Relaxed surfaces of RuTe2 (Pa-3)

Miller indices refer to the conventional cell with roughly a = 6.4 Å. A slab's termination, or an adsorbate's site, needn't be the most stable one. Unless it was free, the lattice is the bulk crystal's, which may come from another functional.

A (100) slab (8 Ru and 16 Te atoms), relaxed in r2SCAN:
24
Lattice="6.4415 0 0 0 6.4415 0 0 0 25.7128" pbc="T T F"
Te 2.36 0.89 7.239
Te 0.861 4.111 7.239
Ru 3.166 3.178 8.174
Ru 0.055 6.398 8.174
Te 5.62 2.392 8.789
Te 4.042 5.612 8.789
Te 2.397 2.389 10.444
Te 0.824 5.61 10.444
Ru 3.22 0.001 11.233
Ru 0 3.222 11.233
Te 5.626 0.813 12.063
Te 4.036 4.034 12.063
Te 2.406 0.813 13.649
Te 0.815 4.034 13.649
Ru 0 0.001 14.48
Ru 3.221 3.222 14.48
Te 5.618 2.389 15.269
Te 4.044 5.61 15.269
Te 2.4 2.392 16.924
Te 0.821 5.612 16.924
Ru 6.387 3.178 17.539
Ru 3.275 6.398 17.539
Te 5.58 0.89 18.473
Te 4.082 4.111 18.473

A (110) slab (12 Ru and 24 Te atoms), relaxed in r2SCAN:
36
Lattice="6.4415 0 0 0 9.1096 0 0 0 28.0558" pbc="T T F"
Te 6.124 6.883 7.28
Te 4.116 3.382 8.325
Te 2.453 5.716 8.282
Ru 6.367 4.646 8.503
Ru 6.359 9.048 8.553
Te 3.913 9.08 9.342
Te 0.843 2.292 9.43
Ru 3.23 2.278 10.583
Ru 3.159 6.839 10.602
Te 5.556 5.687 10.652
Te 0.76 7.994 10.677
Te 2.372 4.555 11.715
Te 5.612 2.263 11.758
Ru 6.415 0.006 12.911
Te 2.385 1.16 12.867
Ru 6.408 4.543 12.886
Te 4.003 7.966 12.879
Te 4.002 4.558 14.024
Te 0.781 6.829 14.031
Ru 3.194 2.272 15.145
Te 5.605 1.118 15.188
Te 0.782 3.421 15.177
Ru 3.188 6.844 15.17
Te 2.391 0.015 16.298
Te 5.593 6.832 16.341
Te 3.981 3.393 17.379
Te 2.335 5.7 17.404
Ru 6.379 4.548 17.454
Ru 0.009 9.109 17.473
Te 4.064 9.095 18.626
Te 0.692 2.307 18.714
Ru 3.138 2.339 19.503
Ru 3.146 6.741 19.552
Te 0.895 8.005 19.731
Te 5.674 5.671 19.774
Te 2.903 4.504 20.775

A (210) slab (16 Ru and 32 Te atoms), relaxed in r2SCAN:
48
Lattice="6.4415 0 0 0 14.4036 0 0 0 26.6721" pbc="T T F"
Te 4.119 1.683 7.251
Te 6.19 5.402 7.312
Ru 6.359 2.869 7.783
Te 0.888 0.392 7.944
Te 2.436 3.976 7.872
Ru 3.166 0.097 9.131
Ru 6.363 7.065 9.206
Te 3.917 6.861 9.958
Te 5.553 3.207 10.136
Te 4.092 10.432 10.078
Te 5.598 14.001 10.091
Ru 3.16 4.318 10.434
Ru 6.374 11.539 10.606
Te 2.359 1.818 10.809
Te 0.835 9.025 10.79
Te 2.373 12.592 10.788
Te 0.761 5.393 10.88
Ru 6.415 1.426 11.898
Ru 3.227 8.652 11.89
Te 4.007 1.079 12.985
Te 4.013 4.678 12.952
Te 5.618 8.27 12.99
Te 5.597 11.86 13.002
Ru 3.2 12.962 13.32
Ru 6.421 5.762 13.352
Te 0.786 3.242 13.687
Te 2.376 6.865 13.67
Te 2.397 10.455 13.682
Te 0.792 14.046 13.72
Ru 3.194 2.895 14.774
Ru 0.006 10.073 14.782
Te 3.981 13.331 15.793
Te 5.58 2.503 15.863
Te 5.594 6.132 15.884
Te 4.056 9.699 15.883
Ru 3.153 7.185 16.066
Ru 6.38 0.004 16.238
Te 2.332 1.114 16.536
Te 2.377 4.724 16.581
Te 0.871 8.292 16.594
Te 0.697 11.864 16.714
Ru 6.386 4.224 17.541
Ru 3.142 11.659 17.466
Te 4.109 3.929 18.728
Te 5.657 0.345 18.8
Ru 3.138 1.452 18.89
Te 0.899 2.638 19.421
Te 2.969 13.322 19.36

A (201) slab (16 Ru and 32 Te atoms), relaxed in r2SCAN:
48
Lattice="6.4415 0 0 0 14.4036 0 0 0 25.2318" pbc="T T F"
Te 3.498 1.861 7.189
Te 2.349 12.546 7.182
Ru 3.334 4.302 7.819
Ru 6.436 11.495 7.815
Te 2.306 6.713 7.884
Te 4.076 10.406 7.934
Te 5.757 4.667 8.528
Te 0.829 1.145 8.588
Ru 3.264 14.391 9.012
Ru 0.017 7.198 9.116
Te 0.852 9.702 9.406
Te 5.645 13.289 9.397
Te 2.476 3.978 10.146
Te 4.017 7.569 10.069
Ru 0.074 2.889 10.418
Ru 3.224 10.09 10.474
Te 4.102 1.755 10.811
Te 2.44 12.606 10.803
Te 0.808 6.858 11.534
Te 5.627 10.445 11.566
Ru 3.219 5.768 11.895
Ru 0.035 12.971 11.899
Te 0.849 1.086 12.226
Te 5.625 4.658 12.239
Te 2.405 9.745 12.992
Te 4.069 13.318 13.006
Ru 3.256 1.432 13.333
Ru 6.439 8.635 13.337
Te 2.406 3.958 13.665
Te 4.029 7.545 13.698
Te 5.66 1.798 14.429
Te 0.881 12.648 14.421
Ru 0.004 4.314 14.757
Ru 3.294 11.515 14.814
Te 5.696 10.425 15.086
Te 0.797 6.834 15.162
Te 2.424 1.115 15.835
Te 4.072 4.701 15.826
Ru 3.238 7.206 16.116
Ru 0.044 0.012 16.22
Te 4.05 13.259 16.644
Te 2.536 9.737 16.703
Te 0.855 3.998 17.298
Te 5.526 7.691 17.348
Ru 3.215 2.908 17.417
Ru 0.114 10.102 17.413
Te 5.57 1.857 18.05
Te 0.277 12.542 18.043
